Relaxed crystal structures

Y2RuIr3 (R-3m), relaxed in r2SCAN:
{"group": "R-3m", "cell": {"a": 5.374, "c": 12.833}, "sites": [["Y", "6c", 0, 0, 0.3738], ["Ru", "3a", 0, 0, 0], ["Ir", "9d", 0.5, 0, 0.5]]}

Y2OsIr3 (R-3m), relaxed in r2SCAN:
{"group": "R-3m", "cell": {"a": 5.396, "c": 12.765}, "sites": [["Y", "6c", 0, 0, 0.3733], ["Os", "3a", 0, 0, 0], ["Ir", "9d", 0.5, 0, 0.5]]}

YHfIr2 (Fm-3m), relaxed in r2SCAN:
{"group": "Fm-3m", "cell": {"a": 6.677}, "sites": [["Y", "4a", 0, 0, 0], ["Hf", "4b", 0.5, 0.5, 0.5], ["Ir", "8c", 0.25, 0.25, 0.25]]}

Y2Os3Ir (R-3m), relaxed in r2SCAN:
{"group": "R-3m", "cell": {"a": 5.231, "c": 13.608}, "sites": [["Y", "6c", 0, 0, 0.3772], ["Ir", "3a", 0, 0, 0], ["Os", "9d", 0.5, 0, 0.5]]}

Y2Re3Ir (R-3m), relaxed in r2SCAN:
{"group": "R-3m", "cell": {"a": 5.231, "c": 13.989}, "sites": [["Y", "6c", 0, 0, 0.3751], ["Ir", "3a", 0, 0, 0], ["Re", "9d", 0.5, 0, 0.5]]}

Y2Ru3Ir (R-3m), relaxed in r2SCAN:
{"group": "R-3m", "cell": {"a": 5.242, "c": 13.384}, "sites": [["Y", "6c", 0, 0, 0.3768], ["Ir", "3a", 0, 0, 0], ["Ru", "9d", 0.5, 0, 0.5]]}

Y2ReIr3 (R-3m), relaxed in r2SCAN:
{"group": "R-3m", "cell": {"a": 5.494, "c": 12.43}, "sites": [["Y", "6c", 0, 0, 0.3734], ["Re", "3a", 0, 0, 0], ["Ir", "9d", 0.5, 0, 0.5]]}

YIrB2 (Amm2), relaxed in r2SCAN:
{"group": "Amm2", "cell": {"a": 3.883, "b": 5.013, "c": 6.142}, "sites": [["Y", "2a", 0, 0, 0], ["Ir", "2b", 0.5, 0, 0.6109], ["B", "4e", 0.5, 0.1652, 0.289]]}

Y2WIr3 (R-3m), relaxed in r2SCAN:
{"group": "R-3m", "cell": {"a": 5.58, "c": 12.25}, "sites": [["Y", "6c", 0, 0, 0.3734], ["W", "3a", 0, 0, 0], ["Ir", "9d", 0.5, 0, 0.5]]}

YOsIr (Amm2), relaxed in r2SCAN:
{"group": "Amm2", "cell": {"a": 8.9, "b": 5.315, "c": 9.066}, "sites": [["Y", "4c", 0.1828, 0, 0], ["Y", "4c", 0.3194, 0, 0.3328], ["Os", "2a", 0, 0, 0.4912], ["Os", "2b", 0.5, 0, 0.8349], ["Os", "4d", 0, 0.2453, 0.2505], ["Ir", "4c", 0.2515, 0, 0.6696], ["Ir", "4e", 0.5, 0.2457, 0.0774]]}

YOsIr (R-3m), relaxed in r2SCAN:
{"group": "R-3m", "cell": {"a": 5.274, "c": 40.044}, "sites": [["Y", "6c", 0, 0, 0.3177], ["Y", "6c", 0, 0, 0.2349], ["Y", "6c", 0, 0, 0.4604], ["Os", "18h", 0.1716, 0.8284, 0.0559], ["Ir", "3a", 0, 0, 0], ["Ir", "6c", 0, 0, 0.111], ["Ir", "9d", 0.5, 0, 0.5]]}
